Relaxed structures from a DFT study of a free-standing (001) film of 8 cation layers cut from polar orthorhombic (Pca21) HfO2; polar axis c, with 1 × (OH⁻ added on the positive face and H⁺ added on the negative face) per 26 Å² cell

They can include metastable forms, forms that only their symmetry keeps from distorting, and reference structures, such as a clean host or a free molecule. Many lattices were held, and may come from another functional. Learned potentials proposed many of the starting structures, and made any amorphous part.

A film (2 H, 16 Hf and 33 O atoms), relaxed in r2SCAN+rVV10:
51
Lattice="5.0147 0 0 0 5.2247 0 0 0 34.8" pbc="T T F"
H 1.416 2.055 7.008
O 2.134 1.388 7.108
O 0.334 3.29 7.727
O 4.388 0.514 8.178
Hf 3.706 2.329 8.375
Hf 1.173 5.061 8.388
O 2.658 3.854 9.36
O 2.185 1.252 9.62
O 4.519 2.037 10.315
O 0.424 4.58 10.314
Hf 3.637 0.172 10.766
Hf 1.338 2.768 10.833
O 2.735 3.951 11.992
O 2.286 1.338 12.078
O 4.61 0.626 12.68
O 0.423 3.233 12.73
Hf 3.68 2.405 13.302
Hf 1.341 5.032 13.3
O 2.731 3.838 14.542
O 2.294 1.221 14.571
O 4.629 1.923 15.177
O 0.394 4.542 15.181
Hf 3.671 0.152 15.811
Hf 1.351 2.767 15.803
O 2.293 1.352 17.079
O 2.721 3.961 17.066
O 4.631 0.648 17.683
O 0.382 3.264 17.674
Hf 3.676 2.416 18.322
Hf 1.344 5.028 18.319
O 2.293 1.217 19.592
O 2.72 3.831 19.576
O 4.639 1.917 20.192
O 0.379 4.526 20.194
Hf 3.662 0.147 20.829
Hf 1.36 2.762 20.835
O 2.297 1.355 22.122
O 2.715 3.966 22.087
O 4.625 0.65 22.698
O 0.382 3.265 22.706
Hf 1.319 5.037 23.335
Hf 3.721 2.395 23.387
O 2.695 3.85 24.533
O 2.271 1.215 24.627
O 4.653 1.908 25.307
O 0.303 4.507 25.26
Hf 1.465 2.816 25.827
Hf 3.521 0.08 25.869
O 2.576 4.026 27.03
O 2.412 1.461 27.171
H 2.83 2.07 27.792

A film (2 H, 16 Hf and 33 O atoms), relaxed in r2SCAN+rVV10:
51
Lattice="5.0147 0 0 0 5.2247 0 0 0 34.7" pbc="T T F"
H 1.424 2.07 6.996
O 2.142 1.403 7.099
O 0.341 3.305 7.719
O 4.397 0.53 8.161
Hf 3.714 2.343 8.366
Hf 1.181 5.076 8.378
O 2.665 3.869 9.354
O 2.194 1.266 9.612
O 4.528 2.048 10.304
O 0.428 4.593 10.302
Hf 3.643 0.186 10.759
Hf 1.344 2.783 10.824
O 2.741 3.965 11.986
O 2.292 1.352 12.072
O 4.617 0.64 12.673
O 0.428 3.249 12.722
Hf 3.686 2.419 13.297
Hf 1.348 5.045 13.295
O 2.737 3.851 14.538
O 2.302 1.234 14.566
O 4.638 1.936 15.172
O 0.4 4.554 15.177
Hf 3.679 0.166 15.808
Hf 1.358 2.781 15.801
O 2.302 1.366 17.076
O 2.73 3.976 17.066
O 4.641 0.664 17.681
O 0.391 3.278 17.675
Hf 3.683 2.43 18.321
Hf 1.353 5.043 18.319
O 2.303 1.232 19.59
O 2.73 3.846 19.58
O 4.647 1.931 20.194
O 0.389 4.544 20.197
Hf 3.669 0.164 20.833
Hf 1.367 2.778 20.835
O 2.306 1.369 22.115
O 2.727 3.979 22.095
O 4.632 0.667 22.714
O 0.39 3.28 22.704
Hf 1.326 5.047 23.345
Hf 3.72 2.419 23.383
O 2.707 3.862 24.547
O 2.287 1.249 24.609
O 4.65 1.931 25.346
O 0.318 4.513 25.256
Hf 3.535 0.114 25.837
Hf 1.482 2.839 25.877
O 2.548 4.102 27.035
O 2.34 1.425 27.188
H 1.943 0.712 27.704

A film (2 H, 16 Hf and 33 O atoms), relaxed in r2SCAN+rVV10:
51
Lattice="5.0147 0 0 0 5.2247 0 0 0 34.6" pbc="T T F"
O 2.065 1.41 6.997
H 0.911 2.586 7.076
O 0.266 3.29 7.391
O 4.39 0.495 8.029
Hf 3.537 2.252 8.122
Hf 1.215 5.151 8.16
O 2.616 3.842 9.098
O 2.176 1.249 9.457
O 4.506 2.052 10.109
O 0.433 4.586 10.114
Hf 3.671 0.186 10.574
Hf 1.304 2.79 10.652
O 2.737 3.971 11.785
O 2.288 1.358 11.891
O 4.618 0.647 12.48
O 0.422 3.257 12.541
Hf 3.674 2.426 13.103
Hf 1.353 5.057 13.103
O 2.734 3.861 14.343
O 2.299 1.244 14.379
O 4.634 1.946 14.98
O 0.399 4.567 14.988
Hf 3.678 0.177 15.619
Hf 1.352 2.792 15.609
O 2.297 1.378 16.887
O 2.724 3.987 16.872
O 4.635 0.675 17.491
O 0.384 3.29 17.481
Hf 3.678 2.443 18.13
Hf 1.348 5.054 18.126
O 2.296 1.244 19.401
O 2.722 3.858 19.385
O 4.641 1.945 20.002
O 0.382 4.554 20.003
Hf 3.664 0.176 20.639
Hf 1.362 2.79 20.644
O 2.299 1.383 21.932
O 2.718 3.995 21.898
O 4.628 0.679 22.509
O 0.385 3.294 22.516
Hf 1.322 5.066 23.146
Hf 3.724 2.423 23.198
O 2.698 3.88 24.345
O 2.274 1.245 24.438
O 4.656 1.938 25.118
O 0.306 4.537 25.072
Hf 1.468 2.846 25.639
Hf 3.524 0.11 25.68
O 2.579 4.056 26.842
O 2.414 1.49 26.982
H 2.833 2.099 27.603
